Relaxed point defects in PbMg39O40 (P-1)

Each is one defect in a periodic cell, named by the atoms that it adds and removes. Nearby atoms may have rearranged, and its site needn't be the most stable one. Unless it was free, the lattice is the bulk crystal's, which may come from another functional.

O in place of one Mg atom (Mg38O41Pb, charge +4), loosely relaxed in r2SCAN:
80
Lattice="3.7947 -1.8976 8.4844 9.4863 0.0001 -0.0001 0.0001 9.4876 0.0005" pbc="T T T"
O 4.734 -0.006 0.044
Mg 2.887 0.989 0.011
O 7.535 0.961 0.009
Mg 5.66 1.917 0.004
O 6.657 3.823 0.034
O 9.475 4.769 0.015
O 2.871 5.694 0.01
O 5.726 6.635 0.029
Mg 3.816 7.555 0.016
O 1.926 8.521 0.003
Mg 6.594 8.496 0.017
Pb 9.452 9.442 0.049
Mg 4.658 0.042 2.131
O 2.828 0.961 2.115
O 5.675 1.86 2.128
Mg 3.794 2.839 2.127
O 8.52 2.913 2.113
Mg 6.575 3.641 2.126
O 1.938 3.804 2.107
Mg 9.592 4.721 2.114
O 4.826 4.751 2.122
Mg 2.941 5.649 2.117
O 1.062 6.599 2.093
Mg 5.63 6.693 2.131
O 3.777 7.59 2.12
O 6.536 8.595 2.124
O 9.539 0.157 2.165
Mg 7.559 0.944 2.186
Mg 0.988 1.975 2.162
Mg 1.907 8.534 2.175
O 7.748 5.985 2.257
O 8.38 7.257 2.494
O 8.476 7.466 3.913
Mg 6.546 -0.902 4.235
O 4.708 0 4.244
Mg 9.517 0.095 4.231
O 7.595 0.915 4.237
Mg 2.839 0.974 4.245
O 10.438 1.928 4.245
O 3.807 2.847 4.232
Mg 8.546 2.855 4.238
Mg 1.921 3.784 4.241
O 6.655 3.783 4.214
Mg 4.764 4.721 4.237
O 9.485 4.779 4.212
O 2.885 5.688 4.218
O 5.732 6.645 4.223
Mg 10.526 6.591 4.217
Mg 3.79 7.594 4.211
O 11.338 8.527 4.229
Mg 5.679 1.895 4.263
Mg 7.551 5.571 4.363
O 6.667 -0.976 6.34
Mg 11.327 -0.925 6.301
Mg 4.743 0.046 6.329
O 9.461 -0.033 6.334
Mg 7.597 0.949 6.349
Mg 10.436 1.915 6.347
Mg 3.804 2.846 6.337
O 11.383 3.797 6.329
O 4.775 4.748 6.348
Mg 9.496 4.745 6.35
Mg 2.846 5.648 6.268
Mg 5.735 6.622 6.316
O 10.391 6.667 6.315
O 3.795 7.599 6.332
O 12.317 0.943 6.37
O 5.696 1.893 6.366
O 8.544 2.859 6.358
Mg 6.644 3.765 6.377
O 7.613 5.713 6.373
Mg 8.537 7.587 6.533
O 12.3 5.655 8.31
Mg 11.391 3.807 8.379
O 4.75 0.026 8.469
O 7.6 0.954 8.482
Mg 12.314 1.033 8.482
Mg 5.732 1.926 8.465
Mg 8.574 2.843 8.479
Mg 4.749 4.68 8.466

O in place of one Mg atom (Mg38O41Pb, charge -2), loosely relaxed in r2SCAN:
80
Lattice="3.7947 -1.8976 8.4844 9.4863 0.0001 -0.0001 0.0001 9.4876 0.0005" pbc="T T T"
Mg 2.864 0.945 0.005
O 3.843 2.843 0
Mg 0.938 6.576 0.022
O 5.693 6.614 0.009
Mg 3.857 7.533 0.031
O 4.789 9.47 0.013
Mg 7.595 5.658 0.056
Pb 9.384 9.306 0.204
O 7.415 8.676 1.659
Mg 4.673 0.032 2.134
O 2.908 0.977 2.115
O 5.725 1.883 2.131
Mg 3.826 2.85 2.127
O 8.57 2.855 2.117
O 1.947 3.801 2.132
Mg 6.661 3.753 2.128
O 4.746 4.702 2.121
Mg 9.451 4.839 2.112
O 7.516 5.536 2.128
Mg 2.864 5.676 2.13
O 1.073 6.58 2.102
O 3.781 7.553 2.148
Mg 7.685 1.034 2.213
Mg 1.03 1.99 2.159
Mg 5.73 6.515 2.15
Mg 1.88 8.489 2.183
O 9.73 0.241 2.399
O 6.214 8.387 2.454
O 3.827 2.842 4.231
Mg 8.576 2.86 4.248
O 6.665 3.747 4.246
Mg 1.91 3.801 4.232
Mg 4.786 4.707 4.249
O 9.494 4.757 4.222
O 2.874 5.65 4.221
Mg 7.63 5.741 4.182
Mg 10.369 6.677 4.172
Mg 3.826 7.572 4.206
Mg 9.465 -0.061 4.276
O 4.72 0.025 4.283
O 7.58 0.943 4.269
Mg 2.84 0.956 4.253
Mg 5.699 1.87 4.258
O 10.478 1.965 4.295
O 5.708 6.562 4.286
O 1.924 8.522 4.264
Mg 6.697 8.482 4.348
O 8.531 7.583 4.421
Mg 2.865 5.642 6.247
O 3.832 7.574 6.196
Mg 11.404 -0.936 6.321
O 9.469 0.028 6.341
O 2.877 0.966 6.344
O 11.368 3.745 6.287
Mg 6.672 3.789 6.346
O 4.804 4.695 6.334
Mg 9.51 4.726 6.326
O 10.457 6.631 6.34
O 6.644 -0.96 6.408
Mg 4.748 -0.011 6.371
Mg 7.601 0.953 6.366
O 5.723 1.896 6.355
Mg 10.455 1.901 6.351
Mg 3.801 2.849 6.358
O 8.55 2.843 6.354
O 7.63 5.651 6.375
Mg 5.72 6.589 6.364
Mg 8.557 7.563 6.402
O 12.311 5.4 8.161
O 11.272 -0.734 8.341
Mg 10.446 6.544 8.365
Mg 9.486 0.018 8.465
O 4.857 0.143 8.474
Mg 12.36 0.977 8.458
Mg 5.733 1.923 8.483
O 10.429 1.929 8.465
O 3.825 2.806 8.48
Mg 8.561 2.833 8.468
O 6.685 3.745 8.472
O 5.904 6.545 8.471

O in place of one Mg atom (Mg38O41Pb, charge -4), loosely relaxed in r2SCAN:
80
Lattice="3.7947 -1.8976 8.4844 9.4863 0.0001 -0.0001 0.0001 9.4876 0.0005" pbc="T T T"
Mg 5.653 1.941 0.008
O 3.871 2.858 0.048
Mg 1.892 3.783 0.007
O 6.602 3.838 0.039
O 9.46 4.711 0.015
Mg 4.711 4.751 0.028
O 2.809 5.648 0.039
Mg 0.903 6.641 0.039
O 5.646 6.636 0.025
O 8.405 7.392 0.024
Mg 3.844 7.539 0.008
O 2.111 8.413 0.015
Mg 6.632 8.568 0.031
O 4.752 9.472 0.017
Mg 7.526 5.666 0.052
Pb 9.428 0.216 0.168
O 9.057 2.081 1.328
Mg 4.838 0.038 2.146
O 2.916 0.927 2.13
O 4.662 4.778 2.127
Mg 2.801 5.672 2.143
O 7.494 5.795 2.126
O 0.961 6.597 2.114
O 3.806 7.574 2.145
O 6.608 8.511 2.123
O 5.687 1.971 2.18
Mg 3.795 2.852 2.16
O 1.908 3.763 2.157
Mg 6.482 3.931 2.22
Mg 9.448 4.618 2.205
Mg 5.686 6.678 2.167
Mg 8.509 7.576 2.2
Mg 1.956 8.486 2.152
Mg 1.115 1.849 2.331
O 9.643 -0.191 2.446
Mg 7.758 1.598 2.59
O 8.13 3.466 2.961
O 4.75 0.035 4.227
Mg 7.723 5.194 4.167
O 2.842 5.699 4.245
O 5.633 6.668 4.234
Mg 3.814 7.59 4.207
Mg 6.692 8.47 4.224
Mg 9.442 0.036 4.335
O 7.489 0.823 4.34
Mg 2.894 0.926 4.29
O 10.587 1.811 4.3
Mg 5.715 1.982 4.309
O 3.724 2.85 4.266
Mg 11.304 3.774 4.292
Mg 4.619 4.819 4.313
Mg 10.446 6.683 4.255
O 8.571 7.573 4.281
O 1.968 8.503 4.273
O 6.243 3.896 4.444
O 9.691 4.919 4.357
O 3.817 7.596 6.161
O 6.715 -1.045 6.31
Mg 11.368 -0.95 6.299
Mg 4.833 -0.026 6.279
O 9.444 0.047 6.335
Mg 7.594 1.002 6.336
Mg 10.318 1.949 6.286
Mg 9.478 4.701 6.345
Mg 5.719 6.605 6.334
Mg 8.545 7.53 6.317
O 2.876 0.946 6.356
O 5.687 1.939 6.354
Mg 3.784 2.866 6.374
Mg 6.646 3.772 6.373
O 11.36 3.758 6.391
O 7.611 5.624 6.364
Mg 12.298 5.715 6.416
O 10.444 6.643 6.395
O 8.513 2.858 6.525
O 4.646 4.786 6.466
O 11.089 -0.885 8.23
O 5.178 0.064 8.174
Mg 12.186 1.042 8.328
Mg 6.748 -1.005 8.436

O in place of one Mg atom (Mg38O41Pb, charge +1, atomic moments summing to 0.9 μB), loosely relaxed in r2SCAN:
80
Lattice="3.7947 -1.8976 8.4844 9.4863 0.0001 -0.0001 0.0001 9.4876 0.0005" pbc="T T T"
Mg 2.889 0.982 -0.001
O 7.548 0.962 0.002
Mg 5.655 1.925 0.002
Mg 8.515 2.924 0.012
Mg 7.577 5.69 0.034
Mg 0.964 6.563 0.047
Mg 3.826 7.546 0.014
Mg 6.581 8.49 0.026
Pb 9.453 9.42 0.083
Mg 4.683 0.029 2.11
O 2.844 0.961 2.106
O 5.669 1.91 2.118
O 8.532 2.827 2.111
Mg 3.793 2.859 2.122
Mg 6.607 3.743 2.11
O 1.91 3.792 2.11
O 4.733 4.731 2.112
Mg 9.469 4.844 2.118
O 7.505 5.519 2.079
Mg 2.894 5.674 2.103
O 1.113 6.588 2.107
Mg 5.752 6.654 2.115
O 3.812 7.593 2.11
O 6.48 8.649 2.068
O 9.58 0.163 2.18
Mg 7.536 0.937 2.186
Mg 0.979 1.992 2.164
Mg 1.913 8.479 2.186
O 8.086 7.452 3.255
O 1.943 -0.931 4.244
Mg 6.545 -0.921 4.183
O 7.593 0.916 4.239
Mg 2.86 0.967 4.244
Mg 5.677 1.909 4.247
O 3.792 2.845 4.245
Mg 8.536 2.862 4.227
Mg 1.901 3.798 4.231
O 6.627 3.763 4.248
Mg 4.74 4.729 4.228
O 9.476 4.779 4.222
Mg 7.535 5.604 4.174
O 2.875 5.683 4.249
O 5.671 6.634 4.245
Mg 10.53 6.609 4.174
Mg 3.81 7.585 4.193
O 4.723 0.013 4.251
Mg 9.545 0.092 4.251
O 10.448 1.928 4.255
O 8.819 7.685 4.464
O 6.634 -0.964 6.345
Mg 11.343 -0.93 6.311
Mg 4.753 0.039 6.327
Mg 7.594 0.95 6.342
O 8.539 2.848 6.34
Mg 9.485 4.753 6.336
Mg 2.831 5.636 6.295
O 7.595 5.702 6.337
Mg 5.736 6.607 6.304
O 9.491 0.008 6.372
O 12.333 0.942 6.378
O 5.691 1.889 6.364
Mg 10.436 1.923 6.368
Mg 3.794 2.854 6.36
Mg 6.646 3.785 6.356
O 11.378 3.791 6.351
O 4.759 4.744 6.364
O 10.445 6.655 6.368
O 3.802 7.597 6.355
Mg 8.53 7.58 6.462
O 12.311 5.642 8.329
O 8.511 -1.89 8.477
O 4.751 0.013 8.467
O 7.579 0.949 8.467
Mg 5.72 1.935 8.479
O 10.421 1.878 8.463
O 3.8 2.847 8.48
Mg 8.549 2.846 8.47
O 6.67 3.79 8.452
O 9.492 4.739 8.47
O 5.731 6.622 8.482

O in place of one Mg atom (Mg38O41Pb, charge +3, atomic moments summing to 0.9 μB), loosely relaxed in r2SCAN:
80
Lattice="3.7947 -1.8976 8.4844 9.4863 0.0001 -0.0001 0.0001 9.4876 0.0005" pbc="T T T"
O 4.725 -0.001 0.024
Mg 2.893 0.985 0.009
O 7.534 0.965 0.005
Mg 5.653 1.918 0.004
Mg 8.519 2.932 0.001
O 6.656 3.825 0.033
O 9.479 4.766 0.017
Mg 0.972 6.568 0.003
O 5.728 6.638 0.021
Mg 3.82 7.552 0.017
O 1.926 8.521 0
Mg 6.582 8.501 0.033
Pb 9.446 9.443 0.061
Mg 4.673 0.037 2.126
O 2.832 0.955 2.112
O 5.67 1.881 2.124
Mg 3.796 2.843 2.128
O 8.519 2.914 2.113
Mg 6.574 3.656 2.127
O 1.94 3.795 2.109
Mg 9.596 4.74 2.123
O 4.821 4.759 2.122
Mg 2.931 5.66 2.112
O 1.101 6.584 2.099
Mg 5.643 6.71 2.133
O 3.786 7.593 2.119
O 6.502 8.618 2.116
O 9.539 0.157 2.165
Mg 7.539 0.936 2.183
Mg 0.992 1.975 2.164
Mg 1.916 8.512 2.178
O 7.732 5.96 2.257
O 8.376 7.248 2.506
O 8.478 7.467 3.944
Mg 6.549 -0.91 4.211
Mg 9.513 0.084 4.225
O 7.592 0.918 4.234
Mg 2.843 0.969 4.246
O 10.441 1.923 4.243
O 3.806 2.849 4.237
Mg 8.549 2.856 4.238
Mg 1.923 3.786 4.241
O 6.654 3.786 4.219
Mg 4.759 4.731 4.238
O 9.489 4.769 4.218
O 2.885 5.688 4.229
O 5.723 6.644 4.23
Mg 10.517 6.591 4.201
Mg 3.794 7.592 4.206
O 11.342 8.528 4.231
O 4.705 0.002 4.253
Mg 5.673 1.898 4.259
Mg 7.554 5.578 4.354
O 6.661 -0.976 6.335
Mg 11.325 -0.927 6.299
Mg 4.743 0.046 6.323
O 9.46 -0.033 6.329
Mg 7.595 0.95 6.343
Mg 10.435 1.916 6.345
Mg 3.805 2.849 6.342
O 11.386 3.795 6.335
Mg 9.499 4.742 6.345
Mg 2.842 5.647 6.271
Mg 5.733 6.62 6.311
O 10.394 6.667 6.315
O 3.792 7.599 6.337
O 12.315 0.944 6.376
O 5.695 1.892 6.365
O 8.548 2.851 6.352
Mg 6.648 3.764 6.381
O 4.775 4.748 6.357
O 7.612 5.711 6.369
Mg 8.535 7.585 6.516
O 12.302 5.656 8.313
Mg 11.391 3.812 8.39
O 4.751 0.022 8.467
O 7.6 0.952 8.477
Mg 5.739 1.927 8.469
Mg 8.567 2.85 8.475
O 6.676 3.792 8.479

O in place of one Mg atom (Mg38O41Pb, charge -1, atomic moments summing to 0.9 μB), loosely relaxed in r2SCAN:
80
Lattice="3.7947 -1.8976 8.4844 9.4863 0.0001 -0.0001 0.0001 9.4876 0.0005" pbc="T T T"
Mg 2.885 0.955 0.005
O 3.831 2.839 -0.001
Mg 0.969 6.554 0.023
O 5.708 6.625 0.008
Mg 3.844 7.535 0.029
O 4.782 9.47 0.013
Mg 7.596 5.675 0.064
Pb 9.395 9.341 0.169
O 7.423 8.665 1.66
Mg 4.661 0.035 2.14
O 2.898 0.978 2.116
O 5.727 1.877 2.128
Mg 3.828 2.852 2.129
O 8.569 2.85 2.116
O 1.942 3.795 2.124
Mg 6.658 3.761 2.131
O 4.747 4.705 2.121
Mg 9.458 4.843 2.117
O 7.524 5.544 2.122
Mg 2.868 5.671 2.132
Mg 5.73 6.518 2.15
O 1.077 6.583 2.095
O 3.779 7.557 2.138
Mg 7.651 1.044 2.206
Mg 1.027 1.996 2.162
Mg 1.907 8.471 2.188
O 9.729 0.215 2.313
O 6.216 8.401 2.444
O 3.823 2.838 4.236
Mg 8.569 2.861 4.25
O 6.665 3.746 4.247
Mg 1.912 3.802 4.231
Mg 4.788 4.705 4.25
O 9.498 4.751 4.225
O 2.877 5.66 4.226
Mg 7.633 5.741 4.177
Mg 10.371 6.67 4.167
Mg 3.827 7.569 4.213
Mg 9.462 -0.066 4.259
O 4.715 0.014 4.29
O 7.595 0.933 4.255
Mg 2.845 0.956 4.256
Mg 5.702 1.869 4.262
O 10.467 1.939 4.274
O 5.701 6.57 4.291
O 1.915 8.526 4.257
Mg 6.7 8.48 4.346
O 8.537 7.584 4.411
Mg 2.857 5.637 6.239
Mg 11.382 -0.932 6.31
Mg 6.673 3.784 6.346
O 11.38 3.761 6.313
O 4.799 4.698 6.339
Mg 9.504 4.726 6.329
O 10.457 6.631 6.345
O 3.825 7.577 6.265
O 6.642 -0.962 6.41
Mg 4.754 0.002 6.36
O 9.485 0.017 6.36
Mg 7.61 0.948 6.364
O 2.869 0.962 6.353
O 5.721 1.885 6.365
Mg 10.452 1.903 6.352
Mg 3.807 2.845 6.356
O 8.555 2.839 6.357
O 7.624 5.657 6.388
Mg 5.735 6.581 6.351
Mg 8.555 7.565 6.393
O 12.358 5.468 8.182
O 11.321 -0.782 8.36
Mg 10.415 6.564 8.369
Mg 9.487 0.015 8.474
O 4.82 0.087 8.475
Mg 12.347 1 8.465
Mg 5.733 1.915 8.484
O 10.435 1.904 8.467
O 3.82 2.818 8.479
Mg 8.566 2.832 8.471
O 6.686 3.754 8.47
O 5.834 6.574 8.482

O in place of one Mg atom (Mg38O41Pb, charge -3, atomic moments summing to 0.9 μB), loosely relaxed in r2SCAN:
80
Lattice="3.7947 -1.8976 8.4844 9.4863 0.0001 -0.0001 0.0001 9.4876 0.0005" pbc="T T T"
Mg 5.651 1.946 0.011
O 3.86 2.863 0.048
Mg 1.904 3.809 0.012
O 6.629 3.831 0.042
Mg 4.727 4.75 0.042
O 9.466 4.729 0.009
O 2.821 5.658 0.045
Mg 7.542 5.666 0.041
Mg 0.925 6.621 0.037
O 5.663 6.645 0.047
O 8.43 7.409 0.028
Mg 3.83 7.543 0.023
O 2.081 8.418 0.027
Mg 6.612 8.55 0.015
O 4.727 9.472 0.024
Pb 9.463 0.209 0.142
O 8.979 2.126 1.358
Mg 4.788 0.026 2.142
O 2.875 0.933 2.136
O 4.691 4.77 2.136
O 0.957 6.614 2.129
O 6.645 8.559 2.129
O 5.681 1.935 2.163
Mg 3.793 2.85 2.158
O 1.89 3.77 2.171
Mg 6.54 3.876 2.243
Mg 2.806 5.671 2.151
O 7.543 5.733 2.162
Mg 5.695 6.662 2.158
O 3.812 7.578 2.158
Mg 8.53 7.567 2.199
Mg 1.928 8.5 2.172
Mg 9.426 4.652 2.261
Mg 7.647 1.182 2.395
Mg 10.54 1.875 2.358
O 9.57 -0.173 2.451
O 8.221 3.181 2.866
O 4.749 0.015 4.225
O 5.679 6.665 4.242
Mg 3.811 7.585 4.215
Mg 9.435 0.071 4.347
O 7.486 0.808 4.327
Mg 2.902 0.934 4.287
O 10.605 1.823 4.316
Mg 5.781 1.993 4.275
O 3.773 2.863 4.256
Mg 11.295 3.787 4.291
O 6.401 3.94 4.34
Mg 4.667 4.789 4.291
O 9.591 4.91 4.315
Mg 7.628 5.573 4.275
O 2.849 5.686 4.252
Mg 10.439 6.669 4.266
O 8.529 7.537 4.299
O 1.947 8.499 4.275
Mg 6.666 8.492 4.259
O 3.814 7.58 6.179
O 6.692 -1.027 6.341
Mg 11.354 -0.946 6.306
Mg 4.837 0.011 6.276
O 9.442 0.042 6.348
O 2.887 0.944 6.345
Mg 7.595 1.019 6.332
O 5.707 1.968 6.325
Mg 10.331 1.956 6.293
Mg 3.804 2.871 6.349
Mg 6.686 3.785 6.333
Mg 9.457 4.699 6.326
O 11.366 3.777 6.381
O 4.687 4.773 6.43
O 7.598 5.662 6.391
Mg 12.303 5.694 6.396
Mg 5.706 6.616 6.371
O 10.437 6.632 6.387
Mg 8.541 7.565 6.364
O 8.526 2.863 6.536
O 5.117 0.112 8.191
O 11.082 -0.92 8.265
Mg 12.229 1.064 8.297
Mg 6.72 -0.961 8.457

O in place of one Pb atom (Mg39O41, charge +2), loosely relaxed in r2SCAN:
80
Lattice="3.7947 -1.8976 8.4844 9.4863 0.0001 -0.0001 0.0001 9.4876 0.0005" pbc="T T T"
Mg 5.509 1.969 0
Mg 1.876 8.552 2.039
Mg 4.742 0.002 2.095
O 2.829 0.952 2.098
O 5.712 1.875 2.079
Mg 10.421 1.893 2.104
O 8.52 2.813 2.085
Mg 3.758 2.853 2.126
O 1.877 3.807 2.109
Mg 6.625 3.778 2.122
O 4.736 4.733 2.115
Mg 9.488 4.764 2.121
Mg 2.842 5.709 2.1
O 7.585 5.689 2.106
Mg 5.694 6.622 2.122
O 10.424 6.659 2.103
O 3.819 7.591 2.099
Mg 8.543 7.602 2.11
O 6.659 8.55 2.09
O 9.454 0.014 2.163
Mg 7.583 0.936 2.24
Mg 3.789 7.594 4.127
O 4.727 -0.013 4.244
Mg 2.84 0.954 4.212
Mg 5.67 1.904 4.248
O 10.42 1.882 4.238
O 3.783 2.843 4.233
O 6.637 3.788 4.23
Mg 11.373 3.793 4.232
O 9.487 4.746 4.228
Mg 4.739 4.751 4.244
O 2.843 5.714 4.24
Mg 7.587 5.692 4.245
Mg 10.43 6.643 4.214
O 8.538 7.605 4.242
O 1.891 8.545 4.209
Mg 9.472 0.002 4.303
O 7.58 0.944 4.269
Mg 8.536 2.855 4.252
O 5.674 6.655 4.256
Mg 6.627 8.527 4.264
Mg 11.361 -0.94 6.242
Mg 3.793 2.869 6.345
Mg 9.48 4.73 6.338
O 7.614 5.695 6.35
O 6.626 -0.945 6.375
Mg 4.742 0.015 6.366
O 9.503 -0.017 6.406
O 12.319 0.919 6.385
Mg 7.548 0.961 6.365
O 5.667 1.91 6.366
Mg 10.426 1.887 6.359
O 8.535 2.832 6.365
Mg 6.641 3.813 6.353
O 11.376 3.786 6.369
O 4.734 4.763 6.363
Mg 2.844 5.677 6.356
Mg 5.701 6.64 6.416
O 10.466 6.662 6.385
O 3.763 7.607 6.361
Mg 8.535 7.583 6.374
O 12.845 -1.69 8.406
O 8.608 -1.875 8.478
O 11.639 -1.08 8.458
Mg 6.568 -0.989 8.477
O 4.74 0.088 8.472
O 7.527 0.964 8.482
Mg 12.379 1.046 8.48
O 10.434 1.826 8.48
Mg 5.715 1.993 8.479
Mg 8.513 2.858 8.48
O 13.27 2.886 8.477
Mg 11.336 3.72 8.479
O 6.647 3.802 8.472
O 9.492 4.708 8.475
Mg 4.764 4.821 8.474
O 12.282 5.633 8.472
Mg 7.607 5.671 8.475
Mg 10.383 6.532 8.48
O 5.809 6.6 8.47

O in place of one Pb atom (Mg39O41, charge -2), loosely relaxed in r2SCAN:
80
Lattice="3.7947 -1.8976 8.4844 9.4863 0.0001 -0.0001 0.0001 9.4876 0.0005" pbc="T T T"
O 1.061 2.043 0.007
O 8.483 7.4 0.006
O 7.235 1.147 0.424
Mg 1.834 8.569 2.045
Mg 4.766 0.008 2.091
O 2.845 0.95 2.109
Mg 0.927 1.84 2.059
Mg 3.771 2.858 2.126
O 1.91 3.81 2.136
Mg 6.649 3.763 2.116
O 4.75 4.744 2.112
Mg 9.491 4.729 2.099
Mg 2.848 5.698 2.103
O 7.594 5.65 2.131
O 0.952 6.637 2.108
Mg 5.732 6.633 2.102
O 3.828 7.578 2.109
Mg 8.573 7.633 2.054
O 6.661 8.52 2.146
O 5.636 1.929 2.178
O 8.561 2.843 2.161
O 9.479 -0.001 2.289
Mg 7.654 0.912 2.28
O 4.761 0.011 4.206
Mg 2.86 0.948 4.211
O 3.792 2.851 4.245
Mg 1.908 3.796 4.241
O 6.649 3.787 4.247
O 9.496 4.736 4.24
Mg 4.745 4.751 4.24
O 2.847 5.674 4.201
Mg 7.601 5.689 4.23
O 5.734 6.611 4.204
Mg 10.443 6.621 4.209
Mg 3.829 7.575 4.156
O 1.91 8.529 4.188
Mg 9.505 -0.016 4.272
O 7.583 0.946 4.297
Mg 5.672 1.896 4.262
O 10.448 1.901 4.26
Mg 8.562 2.853 4.258
O 8.545 7.571 4.262
Mg 6.634 8.505 4.26
O 3.869 7.547 6.107
Mg 11.461 -0.993 6.194
O 2.855 0.946 6.327
O 5.696 1.915 6.343
O 11.382 3.774 6.339
O 7.612 5.673 6.343
O 10.439 6.628 6.324
O 6.654 -0.956 6.364
Mg 4.703 -0.092 6.433
O 9.512 -0.016 6.366
Mg 7.557 0.952 6.363
Mg 10.459 1.885 6.365
Mg 3.795 2.841 6.375
O 8.548 2.842 6.359
Mg 6.644 3.803 6.362
O 4.754 4.735 6.355
Mg 9.517 4.748 6.367
Mg 2.895 5.762 6.432
Mg 5.659 6.649 6.409
Mg 8.55 7.568 6.376
O 12.076 -1.308 7.988
O 8.54 -1.889 8.469
Mg 6.54 -0.992 8.479
Mg 9.349 0.059 8.473
Mg 12.393 0.814 8.481
O 7.592 0.982 8.471
Mg 5.698 1.927 8.477
O 10.42 1.913 8.471
O 3.798 2.814 8.478
Mg 8.542 2.866 8.478
Mg 11.394 3.744 8.477
O 6.653 3.78 8.476
O 9.482 4.738 8.477
Mg 4.716 4.819 8.477
Mg 7.624 5.695 8.48
O 5.823 6.565 8.477
Mg 10.585 6.676 8.477

O in place of one Pb atom (Mg39O41, charge -4), loosely relaxed in r2SCAN:
80
Lattice="3.7947 -1.8976 8.4844 9.4863 0.0001 -0.0001 0.0001 9.4876 0.0005" pbc="T T T"
Mg 2.751 0.906 0.01
Mg 5.499 1.993 0.024
Mg 4.724 4.768 0
O 2.855 5.677 0.002
Mg 3.875 7.609 0.016
O 1.064 2.021 0.063
O 8.509 7.398 0.059
O 7.06 1.221 0.561
Mg 5.778 6.631 2.044
Mg 1.814 8.583 2.026
Mg 4.804 0.063 2.06
O 2.797 0.953 2.126
Mg 10.403 1.856 2.102
Mg 6.628 3.725 2.097
O 1.887 3.809 2.145
Mg 9.486 4.696 2.063
O 4.719 4.754 2.108
O 7.64 5.615 2.095
Mg 2.843 5.693 2.084
O 0.961 6.649 2.116
O 3.824 7.596 2.061
Mg 8.572 7.611 2.089
O 8.564 2.83 2.203
Mg 3.727 2.888 2.169
O 6.682 8.518 2.157
O 9.465 0.001 2.287
Mg 7.609 0.927 2.303
O 5.492 2.013 2.317
O 5.883 6.536 4.042
Mg 3.803 7.601 4.022
O 4.727 0.015 4.141
O 2.825 5.691 4.129
Mg 2.864 0.955 4.231
Mg 7.646 5.657 4.19
Mg 10.465 6.619 4.221
O 1.893 8.542 4.203
Mg 9.452 -0.003 4.261
O 7.555 0.942 4.306
Mg 5.611 1.896 4.309
O 10.424 1.898 4.272
O 3.738 2.888 4.3
Mg 8.55 2.858 4.277
O 6.665 3.782 4.266
Mg 11.394 3.835 4.293
O 9.505 4.741 4.25
Mg 4.74 4.819 4.268
O 8.568 7.569 4.265
Mg 6.563 8.471 4.277
O 4.279 7.346 5.765
Mg 11.259 -0.887 6.211
O 12.287 0.952 6.318
O 10.415 6.667 6.317
O 6.678 -0.97 6.381
O 9.447 0.018 6.353
Mg 7.493 0.938 6.364
Mg 10.427 1.91 6.396
O 5.699 1.954 6.357
Mg 3.772 2.841 6.411
O 8.522 2.841 6.359
O 11.344 3.744 6.365
Mg 6.65 3.785 6.368
O 4.794 4.721 6.384
Mg 9.564 4.781 6.418
O 7.653 5.665 6.352
Mg 5.838 6.555 6.397
Mg 8.548 7.581 6.4
Mg 4.486 -0.431 6.604
Mg 3.056 6.138 6.614
O 12.428 -1.471 7.533
O 8.445 -1.844 8.473
Mg 12.324 0.4 8.464
O 7.543 0.998 8.478
Mg 5.655 1.913 8.451
O 10.345 1.947 8.471
O 3.837 2.865 8.481
Mg 11.404 3.738 8.464
O 9.462 4.697 8.478
Mg 4.733 4.791 8.483
O 5.832 6.549 8.471
Mg 10.92 6.985 8.479

O in place of one Pb atom (Mg39O41, charge +1, atomic moments summing to 0.9 μB), loosely relaxed in r2SCAN:
80
Lattice="3.7947 -1.8976 8.4844 9.4863 0.0001 -0.0001 0.0001 9.4876 0.0005" pbc="T T T"
O 0.998 2.054 0.001
O 3.764 2.87 0
Mg 1.894 8.543 2.05
Mg 4.746 -0.002 2.094
O 2.834 0.953 2.1
Mg 0.949 1.916 2.082
O 5.713 1.879 2.083
O 8.53 2.812 2.096
Mg 3.766 2.862 2.124
O 1.888 3.817 2.131
Mg 6.636 3.784 2.124
O 4.741 4.735 2.116
Mg 9.487 4.762 2.114
Mg 2.839 5.697 2.106
O 7.575 5.676 2.124
Mg 5.692 6.62 2.121
O 10.426 6.664 2.107
O 3.815 7.584 2.107
Mg 8.528 7.574 2.079
O 6.662 8.549 2.095
O 9.467 0.003 2.194
Mg 7.575 0.945 2.22
O 4.737 -0.002 4.232
Mg 2.845 0.951 4.216
Mg 5.673 1.906 4.248
O 10.42 1.878 4.236
O 3.786 2.84 4.232
Mg 8.536 2.854 4.243
Mg 1.895 3.8 4.234
O 6.637 3.788 4.234
O 9.483 4.743 4.23
Mg 4.734 4.753 4.243
O 2.84 5.713 4.238
Mg 7.582 5.689 4.238
O 5.685 6.65 4.247
Mg 10.431 6.636 4.218
Mg 3.795 7.592 4.153
O 8.54 7.61 4.242
O 11.367 8.545 4.208
Mg 9.482 0.001 4.326
O 7.592 0.935 4.264
Mg 6.621 8.524 4.257
Mg 11.382 -0.95 6.255
O 5.681 1.916 6.344
O 11.369 3.777 6.345
Mg 9.483 4.727 6.341
O 7.604 5.694 6.347
O 3.768 7.607 6.294
O 6.634 -0.943 6.371
Mg 4.737 0.012 6.396
O 9.506 -0.017 6.4
O 12.321 0.925 6.37
Mg 7.552 0.965 6.373
Mg 10.438 1.893 6.369
O 8.538 2.833 6.357
Mg 3.793 2.867 6.352
Mg 6.632 3.806 6.353
O 4.735 4.763 6.357
Mg 12.329 5.689 6.384
Mg 5.679 6.649 6.414
O 10.45 6.656 6.371
Mg 8.533 7.578 6.389
O 12.782 -1.667 8.389
O 8.605 -1.881 8.482
Mg 6.547 -0.968 8.477
O 11.549 -1.033 8.458
Mg 9.329 0.063 8.482
Mg 12.407 1.03 8.476
O 10.442 1.834 8.484
Mg 5.704 1.971 8.479
Mg 8.517 2.854 8.48
O 13.274 2.877 8.478
Mg 11.358 3.735 8.476
O 6.643 3.799 8.473
O 9.471 4.705 8.474
Mg 4.724 4.815 8.47
O 12.245 5.565 8.478
Mg 7.602 5.673 8.479
Mg 10.406 6.524 8.474
O 5.806 6.596 8.48
